Relaxed surfaces of MnFe2O4 (Fd-3m)

Miller indices refer to the conventional cell with roughly a = 8.5 Å. A slab's termination, or an adsorbate's site, needn't be the most stable one. Unless it was free, the lattice is the bulk crystal's, which may come from another functional.

A (100) slab with O added as an adsorbate (Fe16Mn8O33, net moment 40 μB), relaxed in r2SCAN+U with the first 15 atoms held:
57
Lattice="8.5327 0 0 0 8.5327 0 0 0 22.8127" pbc="T T F"
Mn 1.723 8.11 6.621
O 1.927 2.084 6.873
O 0.175 4.079 6.907
O 6.213 6.581 6.916
O 4.22 8.333 6.865
O 8.388 0.107 6.996
O 2.243 6.25 6.997
O 6.504 1.924 7.119
Fe 8.473 2.182 7.101
Fe 2.103 4.114 7.076
O 4.055 4.369 7.096
Fe 4.31 6.337 7.087
Fe 6.231 8.507 7.09
Mn 7.453 5.319 7.84
Mn 3.352 1.221 8.01
O 6.466 0.079 9.045
O 2.207 4.313 9.049
O 2.007 8.418 9.042
O 8.436 1.999 9.071
Fe 6.41 2.158 9.086
Fe 4.28 4.254 9.068
O 4.129 6.276 9.052
Fe 2.094 6.355 9.112
Fe 8.494 8.476 9.057
O 6.31 4.187 9.165
O 0.082 6.467 9.156
O 4.403 2.254 9.272
Mn 5.305 7.443 10.146
Mn 1.082 3.151 10.22
O 2.038 6.504 11.14
O 0.031 8.438 11.116
O 4.147 0.109 11.218
O 6.38 2.215 11.175
O 4.348 4.178 11.17
Fe 6.359 4.29 11.185
O 8.396 4.335 11.248
O 6.506 6.301 11.227
Fe 0.024 6.376 11.244
Fe 2.131 0.009 11.274
Fe 4.251 2.17 11.259
O 2.242 2.016 11.388
Mn 7.567 1.027 12.29
Mn 3.164 5.312 12.472
O 2.34 0.195 13.222
Fe 0.006 4.249 13.206
O 8.364 6.199 13.207
Fe 6.401 6.474 13.191
Fe 4.3 8.451 13.182
O 4.345 1.967 13.275
O 1.875 3.967 13.295
O 6.429 4.467 13.267
O 6.338 8.457 13.264
O 4.452 6.566 13.366
Fe 2.274 2.105 13.511
O 7.942 2.308 13.549
Mn 5.988 2.696 13.987
O 2.226 2.063 15.136

A (100) slab with O added as an adsorbate (Fe16Mn8O33, net moment 38 μB), relaxed in r2SCAN+U with the first 15 atoms held:
57
Lattice="8.5327 0 0 0 8.5327 0 0 0 22.8127" pbc="T T F"
Mn 1.723 8.11 6.621
O 1.927 2.084 6.873
O 0.175 4.079 6.907
O 6.213 6.581 6.916
O 4.22 8.333 6.865
O 8.388 0.107 6.996
O 2.243 6.25 6.997
O 6.504 1.924 7.119
Fe 8.473 2.182 7.101
Fe 2.103 4.114 7.076
O 4.055 4.369 7.096
Fe 4.31 6.337 7.087
Fe 6.231 8.507 7.09
Mn 7.453 5.319 7.84
Mn 3.352 1.221 8.01
O 2.205 4.313 9.048
O 2.022 8.41 9.008
O 6.466 0.082 9.055
O 8.422 1.999 9.078
Fe 6.393 2.152 9.092
Fe 4.265 4.254 9.068
O 4.137 6.277 9.051
Fe 2.105 6.36 9.1
O 0.085 6.453 9.147
Fe 8.508 8.476 9.058
O 6.302 4.195 9.162
O 4.387 2.262 9.278
Mn 1.072 3.154 10.221
Mn 5.294 7.449 10.159
O 2.055 6.486 11.127
O 0.135 8.389 11.08
O 4.149 0.115 11.25
O 6.304 2.261 11.204
O 4.34 4.209 11.185
Fe 6.351 4.305 11.155
O 8.371 4.339 11.227
Fe 0.044 6.358 11.208
Fe 2.129 0.013 11.28
Fe 4.24 2.188 11.282
O 6.516 6.334 11.264
O 2.223 2.032 11.409
Mn 7.559 0.977 12.24
Mn 3.131 5.322 12.46
O 2.319 0.2 13.241
Fe 8.475 4.252 13.234
O 8.402 6.11 13.219
Fe 6.378 6.523 13.216
Fe 4.27 8.455 13.218
O 4.303 2.002 13.295
O 1.754 4.026 13.29
O 6.537 4.477 13.314
O 4.447 6.536 13.358
O 6.269 8.46 13.397
Fe 2.194 2.116 13.513
O 8.104 2.477 13.546
Mn 6.051 2.605 13.905
O 2.196 2.096 15.135

A (100) slab with O added as an adsorbate (Fe16Mn8O33, net moment 40 μB), relaxed in r2SCAN+U with the first 15 atoms held:
57
Lattice="8.5327 0 0 0 8.5327 0 0 0 22.8127" pbc="T T F"
Mn 1.723 8.11 6.621
O 1.927 2.084 6.873
O 0.175 4.079 6.907
O 6.213 6.581 6.916
O 4.22 8.333 6.865
O 8.388 0.107 6.996
O 2.243 6.25 6.997
O 6.504 1.924 7.119
Fe 8.473 2.182 7.101
Fe 2.103 4.114 7.076
O 4.055 4.369 7.096
Fe 4.31 6.337 7.087
Fe 6.231 8.507 7.09
Mn 7.453 5.319 7.84
Mn 3.352 1.221 8.01
O 6.468 0.082 9.05
O 2.205 4.314 9.046
O 4.129 6.276 9.05
O 2.025 8.401 9.026
O 8.427 1.999 9.072
Fe 6.403 2.16 9.094
Fe 4.274 4.259 9.054
Fe 2.098 6.352 9.1
Fe 8.503 8.474 9.066
O 6.296 4.198 9.171
O 0.098 6.456 9.152
O 4.389 2.276 9.263
Mn 5.297 7.445 10.144
Mn 1.072 3.15 10.215
O 0.13 8.403 11.089
O 4.145 0.124 11.205
O 6.308 2.242 11.183
O 4.308 4.217 11.196
Fe 6.36 4.291 11.19
O 8.385 4.336 11.239
O 6.526 6.326 11.211
Fe 0.033 6.374 11.245
O 2.072 6.459 11.174
Fe 2.119 0.008 11.269
Fe 4.264 2.166 11.254
O 2.239 2.011 11.371
Mn 7.539 0.937 12.323
Mn 3.172 5.291 12.392
O 1.981 4.051 13.118
O 4.344 6.498 13.11
O 2.33 0.216 13.235
Fe 0.014 4.234 13.198
O 6.362 4.491 13.239
O 8.352 6.191 13.208
Fe 6.392 6.459 13.169
Fe 4.27 8.459 13.165
O 4.336 1.988 13.262
Fe 2.265 2.133 13.44
O 6.202 8.384 13.413
O 8.037 2.445 13.576
Mn 6.044 2.669 13.927
O 2.197 2.212 15.064

A (100) slab with O added as an adsorbate (Fe16Mn8O33, net moment 40 μB), relaxed in r2SCAN+U with the first 15 atoms held:
57
Lattice="8.5327 0 0 0 8.5327 0 0 0 22.8127" pbc="T T F"
Mn 1.723 8.11 6.621
O 1.927 2.084 6.873
O 0.175 4.079 6.907
O 6.213 6.581 6.916
O 4.22 8.333 6.865
O 8.388 0.107 6.996
O 2.243 6.25 6.997
O 6.504 1.924 7.119
Fe 8.473 2.182 7.101
Fe 2.103 4.114 7.076
O 4.055 4.369 7.096
Fe 4.31 6.337 7.087
Fe 6.231 8.507 7.09
Mn 7.453 5.319 7.84
Mn 3.352 1.221 8.01
O 2.2 4.313 9.045
O 2.022 8.406 9.014
O 6.47 0.085 9.055
O 8.427 2.002 9.082
Fe 6.412 2.153 9.099
Fe 4.273 4.259 9.06
O 4.133 6.281 9.05
Fe 2.094 6.351 9.116
Fe 8.507 8.469 9.055
O 6.314 4.188 9.169
O 0.077 6.452 9.164
O 4.409 2.257 9.257
Mn 1.057 3.179 10.232
Mn 5.289 7.458 10.152
O 4.324 4.207 11.132
O 0.142 8.39 11.074
O 4.146 0.124 11.245
Fe 4.222 2.19 11.229
O 6.312 2.244 11.245
Fe 6.338 4.32 11.168
O 2.045 6.486 11.152
Fe 2.137 0.012 11.267
O 8.368 4.356 11.284
O 6.483 6.345 11.279
Fe 0.025 6.374 11.26
O 2.227 2.033 11.381
Mn 7.647 0.936 12.295
Mn 3.176 5.304 12.466
O 2.329 0.244 13.235
Fe 6.345 6.552 13.237
Fe 4.253 8.466 13.219
O 4.325 2.082 13.263
O 1.863 4.005 13.293
Fe 0 4.276 13.258
O 6.311 4.375 13.255
O 8.262 6.21 13.26
O 6.217 0.029 13.404
O 4.427 6.573 13.377
Fe 2.275 2.153 13.515
O 7.927 2.442 13.638
Mn 6.085 2.575 13.635
O 2.222 2.107 15.137

A (100) slab with O added as an adsorbate (Fe16Mn8O33, net moment 40 μB), relaxed in r2SCAN+U with the first 15 atoms held:
57
Lattice="8.5327 0 0 0 8.5327 0 0 0 22.8127" pbc="T T F"
Mn 1.723 8.11 6.621
O 1.927 2.084 6.873
O 0.175 4.079 6.907
O 6.213 6.581 6.916
O 4.22 8.333 6.865
O 8.388 0.107 6.996
O 2.243 6.25 6.997
O 6.504 1.924 7.119
Fe 8.473 2.182 7.101
Fe 2.103 4.114 7.076
O 4.055 4.369 7.096
Fe 4.31 6.337 7.087
Fe 6.231 8.507 7.09
Mn 7.453 5.319 7.84
Mn 3.352 1.221 8.01
O 2.201 4.32 9.047
O 2.026 8.402 9.018
O 6.47 0.07 9.059
O 8.428 1.995 9.08
Fe 6.403 2.133 9.093
O 6.32 4.182 9.147
Fe 4.273 4.266 9.055
O 4.136 6.292 9.052
Fe 2.097 6.356 9.127
Fe 8.516 8.468 9.06
O 0.077 6.45 9.181
O 4.399 2.266 9.254
Mn 1.057 3.177 10.225
Mn 5.291 7.455 10.178
O 4.337 4.237 11.115
Fe 6.362 4.261 11.123
O 0.15 8.381 11.086
Fe 4.208 2.221 11.229
O 6.321 2.238 11.198
O 2.049 6.495 11.174
Fe 2.154 0.015 11.304
O 4.172 0.143 11.281
O 8.378 4.362 11.286
O 6.472 6.311 11.304
Fe 0.019 6.378 11.275
O 2.216 2.033 11.38
Mn 7.655 0.928 12.301
Mn 3.214 5.343 12.475
O 4.274 2.216 13.231
Fe 4.292 0.024 13.261
O 2.355 0.269 13.265
O 1.895 4.051 13.295
Fe 0.034 4.247 13.26
O 6.268 4.302 13.265
Fe 6.31 6.208 13.255
O 8.22 6.196 13.293
O 4.493 6.655 13.415
Fe 2.266 2.183 13.534
O 6.127 0.531 13.608
O 7.982 2.454 13.605
Mn 6.076 2.455 13.683
O 2.222 2.143 15.155

A (100) slab with O2H added as an adsorbate (Fe16HMn8O34, net moment 37 μB), relaxed in r2SCAN+U with the first 15 atoms held:
59
Lattice="8.5327 0 0 0 8.5327 0 0 0 22.8127" pbc="T T F"
Mn 1.723 8.11 6.621
O 1.927 2.084 6.873
O 0.175 4.079 6.907
O 6.213 6.581 6.916
O 4.22 8.333 6.865
O 8.388 0.107 6.996
O 2.243 6.25 6.997
O 6.504 1.924 7.119
Fe 8.473 2.182 7.101
Fe 2.103 4.114 7.076
O 4.055 4.369 7.096
Fe 4.31 6.337 7.087
Fe 6.231 8.507 7.09
Mn 7.453 5.319 7.84
Mn 3.352 1.221 8.01
O 2.01 8.421 9.025
O 6.459 0.077 9.051
O 8.427 2.001 9.069
Fe 6.412 2.148 9.088
O 2.215 4.323 9.051
Fe 4.291 4.26 9.064
O 4.134 6.277 9.056
Fe 2.082 6.367 9.09
Fe 8.492 8.483 9.089
O 6.327 4.186 9.18
O 0.068 6.468 9.164
O 4.402 2.261 9.256
Mn 1.061 3.162 10.198
Mn 5.32 7.427 10.166
O 2.025 6.53 11.109
O 0.084 8.438 11.129
Fe 4.3 2.132 11.227
O 6.335 2.222 11.189
O 4.384 4.181 11.175
Fe 6.396 4.238 11.197
Fe 2.09 0.03 11.27
O 4.144 0.069 11.262
O 2.248 2.026 11.341
O 8.424 4.353 11.275
O 6.494 6.278 11.291
Fe 0.008 6.412 11.263
Mn 3.187 5.401 12.287
Mn 7.521 1.05 12.443
O 2.333 0.259 13.25
O 4.117 2.051 13.203
Fe 0.074 4.223 13.219
O 8.37 6.183 13.241
Fe 6.423 6.472 13.244
Fe 4.279 8.392 13.225
Fe 2.18 2.148 13.332
O 0.318 2.281 13.35
O 2.053 4.1 13.36
O 6.514 4.333 13.375
O 4.443 6.453 13.444
O 6.209 8.404 13.392
Mn 4.94 3.556 14.178
H 2.636 4.051 14.835
O 2.454 2.213 15.151
O 3.197 3.443 15.429

A (100) slab with O2H added as an adsorbate (Fe16HMn8O34, net moment 39 μB), relaxed in r2SCAN+U with the first 15 atoms held:
59
Lattice="8.5327 0 0 0 8.5327 0 0 0 22.8127" pbc="T T F"
Mn 1.723 8.11 6.621
O 1.927 2.084 6.873
O 0.175 4.079 6.907
O 6.213 6.581 6.916
O 4.22 8.333 6.865
O 8.388 0.107 6.996
O 2.243 6.25 6.997
O 6.504 1.924 7.119
Fe 8.473 2.182 7.101
Fe 2.103 4.114 7.076
O 4.055 4.369 7.096
Fe 4.31 6.337 7.087
Fe 6.231 8.507 7.09
Mn 7.453 5.319 7.84
Mn 3.352 1.221 8.01
O 2.205 4.311 9.047
O 6.466 0.083 9.052
O 8.431 1.999 9.074
Fe 6.411 2.163 9.092
Fe 4.287 4.258 9.064
Fe 2.088 6.344 9.107
O 4.128 6.279 9.051
O 2.026 8.42 9.053
Fe 8.493 8.468 9.07
O 6.316 4.192 9.173
O 0.084 6.459 9.159
O 4.397 2.256 9.262
Mn 1.054 3.169 10.208
Mn 5.295 7.45 10.151
O 4.334 4.186 11.144
O 2.049 6.49 11.142
O 0.13 8.417 11.093
O 4.131 0.115 11.236
Fe 4.305 2.169 11.241
O 6.32 2.24 11.196
Fe 6.354 4.304 11.204
Fe 2.121 8.521 11.229
O 8.404 4.345 11.281
O 6.502 6.333 11.254
Fe 0.021 6.387 11.277
O 2.225 2.055 11.42
Mn 7.569 0.965 12.334
Mn 3.171 5.3 12.421
O 2.294 0.251 13.245
Fe 8.519 4.238 13.24
O 8.338 6.201 13.244
Fe 6.363 6.482 13.224
Fe 4.282 8.423 13.205
O 4.289 2.011 13.278
O 6.367 4.478 13.257
Fe 2.29 2.116 13.378
O 1.935 3.976 13.407
O 4.386 6.544 13.38
O 6.216 8.454 13.403
O 8.034 2.432 13.639
Mn 6.024 2.654 13.946
O 2.294 2.078 15.257
H 2.568 3.915 15.308
O 3.04 3.156 15.721

A (100) slab with O2H added as an adsorbate (Fe16HMn8O34, net moment 39 μB), relaxed in r2SCAN+U with the first 15 atoms held:
59
Lattice="8.5327 0 0 0 8.5327 0 0 0 22.8127" pbc="T T F"
Mn 1.723 8.11 6.621
O 1.927 2.084 6.873
O 0.175 4.079 6.907
O 6.213 6.581 6.916
O 4.22 8.333 6.865
O 8.388 0.107 6.996
O 2.243 6.25 6.997
O 6.504 1.924 7.119
Fe 8.473 2.182 7.101
Fe 2.103 4.114 7.076
O 4.055 4.369 7.096
Fe 4.31 6.337 7.087
Fe 6.231 8.507 7.09
Mn 7.453 5.319 7.84
Mn 3.352 1.221 8.01
O 2.205 4.311 9.047
O 6.466 0.083 9.052
O 8.432 1.998 9.074
Fe 6.412 2.162 9.092
Fe 4.286 4.258 9.064
Fe 2.088 6.344 9.109
O 4.128 6.278 9.051
O 2.025 8.42 9.054
Fe 8.493 8.468 9.07
O 6.316 4.192 9.173
O 0.084 6.459 9.16
O 4.398 2.255 9.262
Mn 1.056 3.168 10.209
Mn 5.295 7.448 10.151
O 4.335 4.185 11.145
O 2.048 6.49 11.145
O 0.129 8.416 11.095
O 4.13 0.11 11.237
Fe 4.308 2.166 11.241
O 6.324 2.237 11.194
Fe 6.353 4.301 11.203
Fe 2.12 8.523 11.232
O 8.403 4.343 11.28
O 6.502 6.332 11.256
Fe 0.021 6.385 11.277
O 2.226 2.054 11.425
Mn 7.567 0.963 12.336
Mn 3.171 5.3 12.424
O 2.291 0.262 13.248
Fe 8.524 4.235 13.237
O 8.34 6.194 13.247
Fe 6.361 6.477 13.225
Fe 4.282 8.423 13.206
O 4.301 2.002 13.271
O 6.367 4.477 13.256
Fe 2.293 2.124 13.384
O 1.936 3.967 13.394
O 4.381 6.542 13.388
O 6.217 8.447 13.404
O 8.034 2.431 13.646
Mn 6.023 2.659 13.95
O 2.358 2.066 15.262
H 2.676 3.89 15.478
O 3.174 3.09 15.734

A (100) slab with O2H added as an adsorbate (Fe16HMn8O34, net moment 39 μB), relaxed in r2SCAN+U with the first 15 atoms held:
59
Lattice="8.5327 0 0 0 8.5327 0 0 0 22.8127" pbc="T T F"
Mn 1.723 8.11 6.621
O 1.927 2.084 6.873
O 0.175 4.079 6.907
O 6.213 6.581 6.916
O 4.22 8.333 6.865
O 8.388 0.107 6.996
O 2.243 6.25 6.997
O 6.504 1.924 7.119
Fe 8.473 2.182 7.101
Fe 2.103 4.114 7.076
O 4.055 4.369 7.096
Fe 4.31 6.337 7.087
Fe 6.231 8.507 7.09
Mn 7.453 5.319 7.84
Mn 3.352 1.221 8.01
O 2.206 4.311 9.045
O 2.028 8.417 9.043
O 6.466 0.084 9.052
O 8.426 1.998 9.074
Fe 6.408 2.16 9.095
Fe 4.285 4.258 9.065
Fe 2.09 6.345 9.106
O 4.131 6.279 9.05
Fe 8.497 8.467 9.063
O 6.315 4.19 9.175
O 0.085 6.458 9.153
O 4.396 2.256 9.267
Mn 1.053 3.169 10.204
Mn 5.293 7.452 10.152
O 2.052 6.488 11.138
O 0.137 8.412 11.078
O 4.135 0.12 11.239
O 6.313 2.242 11.215
O 4.333 4.191 11.151
Fe 6.354 4.307 11.203
Fe 2.126 8.521 11.233
Fe 4.291 2.177 11.25
O 8.407 4.352 11.274
O 6.5 6.336 11.255
Fe 0.022 6.388 11.269
O 2.22 2.053 11.403
Mn 7.585 0.948 12.318
Mn 3.17 5.308 12.435
O 2.29 0.224 13.244
Fe -0.001 4.251 13.232
O 8.336 6.216 13.237
Fe 6.367 6.486 13.226
Fe 4.277 8.425 13.207
O 4.268 2.013 13.303
O 6.389 4.47 13.26
Fe 2.261 2.11 13.386
O 1.939 4.011 13.441
O 4.397 6.546 13.386
O 6.215 8.472 13.404
O 8.094 2.418 13.605
Mn 6.059 2.619 13.888
H 2.468 3.927 15.213
O 2.228 2.106 15.329
O 2.88 3.22 15.779

A (100) slab with O2H added as an adsorbate (Fe16HMn8O34, net moment 39 μB), relaxed in r2SCAN+U with the first 15 atoms held:
59
Lattice="8.5327 0 0 0 8.5327 0 0 0 22.8127" pbc="T T F"
Mn 1.723 8.11 6.621
O 1.927 2.084 6.873
O 0.175 4.079 6.907
O 6.213 6.581 6.916
O 4.22 8.333 6.865
O 8.388 0.107 6.996
O 2.243 6.25 6.997
O 6.504 1.924 7.119
Fe 8.473 2.182 7.101
Fe 2.103 4.114 7.076
O 4.055 4.369 7.096
Fe 4.31 6.337 7.087
Fe 6.231 8.507 7.09
Mn 7.453 5.319 7.84
Mn 3.352 1.221 8.01
O 2.007 8.419 9.017
O 6.461 0.074 9.051
O 8.424 2.004 9.069
Fe 6.394 2.144 9.086
O 2.212 4.321 9.051
Fe 4.274 4.253 9.071
O 4.136 6.274 9.055
Fe 2.093 6.372 9.085
Fe 8.498 8.497 9.095
O 6.314 4.193 9.167
O 0.068 6.47 9.159
O 4.392 2.266 9.267
Mn 1.079 3.141 10.204
Mn 5.321 7.423 10.166
O 2.028 6.518 11.092
O 0.086 8.433 11.139
O 6.332 2.236 11.158
O 4.381 4.189 11.218
Fe 6.402 4.24 11.159
O 8.423 4.345 11.244
Fe 0.021 6.395 11.214
Fe 2.103 0.028 11.291
O 4.154 0.065 11.262
O 2.256 2.026 11.346
Fe 4.269 2.143 11.271
O 6.512 6.275 11.281
Mn 3.155 5.418 12.332
Mn 7.473 1.078 12.402
O 4.268 1.967 13.24
Fe 0.045 4.235 13.228
O 8.403 6.092 13.226
Fe 6.416 6.472 13.23
Fe 4.3 8.414 13.223
O 2.334 0.127 13.256
O 0.114 2.407 13.39
O 1.877 4.231 13.383
O 6.626 4.344 13.377
O 4.486 6.431 13.437
O 6.269 8.362 13.385
Fe 2.107 2.073 13.491
Mn 5.097 3.44 14.19
H 2.739 4.244 14.818
O 2.636 2.428 15.35
O 3.372 3.694 15.366

A (100) slab with O2H added as an adsorbate (Fe16HMn8O34, net moment 39 μB), relaxed in r2SCAN+U with the first 15 atoms held:
59
Lattice="8.5327 0 0 0 8.5327 0 0 0 22.8127" pbc="T T F"
Mn 1.723 8.11 6.621
O 1.927 2.084 6.873
O 0.175 4.079 6.907
O 6.213 6.581 6.916
O 4.22 8.333 6.865
O 8.388 0.107 6.996
O 2.243 6.25 6.997
O 6.504 1.924 7.119
Fe 8.473 2.182 7.101
Fe 2.103 4.114 7.076
O 4.055 4.369 7.096
Fe 4.31 6.337 7.087
Fe 6.231 8.507 7.09
Mn 7.453 5.319 7.84
Mn 3.352 1.221 8.01
O 6.466 0.079 9.05
O 2.016 8.419 9.037
O 8.431 2.007 9.07
Fe 6.406 2.157 9.084
O 2.206 4.313 9.051
Fe 4.279 4.259 9.07
O 4.126 6.271 9.053
Fe 2.072 6.35 9.086
Fe 8.492 8.492 9.094
O 6.315 4.199 9.177
O 0.061 6.475 9.164
O 4.397 2.268 9.256
Mn 5.327 7.415 10.141
Mn 1.072 3.147 10.225
O 2.023 6.507 11.095
O 0.102 8.446 11.138
Fe 2.132 0.012 11.223
O 4.169 0.077 11.199
Fe 4.271 2.141 11.238
O 6.338 2.241 11.152
O 4.368 4.179 11.205
Fe 6.388 4.24 11.188
O 8.419 4.355 11.288
O 6.488 6.279 11.282
Fe 0.012 6.417 11.262
O 2.259 2.01 11.358
Mn 3.154 5.404 12.336
Mn 7.473 1.072 12.393
O 2.473 0.08 13.23
O 4.351 1.834 13.208
Fe 0.081 4.239 13.236
O 8.338 6.217 13.242
Fe 6.41 6.431 13.229
Fe 4.313 8.46 13.203
O 0.111 2.295 13.435
O 2.021 4.143 13.402
O 6.458 4.396 13.384
O 4.4 6.624 13.379
O 6.161 8.384 13.365
Fe 2.038 2.082 13.48
Mn 5.133 3.293 14.242
H 2.818 4.101 14.825
O 2.692 2.282 15.332
O 3.423 3.549 15.417
